Relaxed crystal structures

Sc2InSe (P63/mmc), relaxed in r2SCAN+rVV10:
{"group": "P6_3/mmc", "cell": {"a": 3.672, "c": 15.246}, "sites": [["Sc", "4f", "1/3", "2/3", 0.606], ["In", "2c", "1/3", "2/3", 0.25], ["Se", "2a", 0, 0, 0]]}

ScTeSe (P-1), relaxed in r2SCAN+rVV10:
{"group": "P-1", "cell": {"a": 4.068, "b": 5.545, "c": 7.391, "alpha": 70.9, "beta": 78.21, "gamma": 86.54}, "sites": [["Sc", "2i", 0.2257, 0.184, 0.1735], ["Te", "2i", 0.3867, 0.7555, 0.5276], ["Se", "2i", 0.1986, 0.7204, 0.0776]]}

Sc2InSe4 (Cmcm), relaxed in r2SCAN+rVV10:
{"group": "Cmcm", "cell": {"a": 3.809, "b": 12.768, "c": 13.483}, "sites": [["Sc", "8f", 0, 0.3646, 0.065], ["In", "4c", 0, 0.1051, 0.25], ["Se", "4a", 0, 0, 0], ["Se", "4c", 0, 0.4475, 0.25], ["Se", "8f", 0, 0.2727, 0.6149]]}

Sc2InSe4 (C2/m), relaxed in r2SCAN+rVV10:
{"group": "C2/m", "cell": {"a": 19.933, "b": 3.877, "c": 9.417, "beta": 104.55}, "sites": [["In", "2a", 0, 0, 0], ["In", "2d", 0, 0.5, 0.5], ["Sc", "4i", 0.1548, 0, 0.4572], ["Sc", "4i", 0.7953, 0, 0.156], ["Se", "4i", 0.5832, 0, 0.299], ["Se", "4i", 0.2679, 0, 0.35], ["Se", "4i", 0.9229, 0, 0.3406], ["Se", "4i", 0.6663, 0, -0.0038]]}

Sc2InSe (P4/nmm), relaxed in r2SCAN+rVV10:
{"group": "P4/nmm", "origin": 2, "cell": {"a": 3.911, "c": 11.531}, "sites": [["Sc", "2c", 0.25, 0.25, 0.176], ["Se", "2c", 0.25, 0.25, 0.4022], ["Sc", "2c", 0.25, 0.25, 0.6481], ["In", "2c", 0.25, 0.25, 0.9156]]}
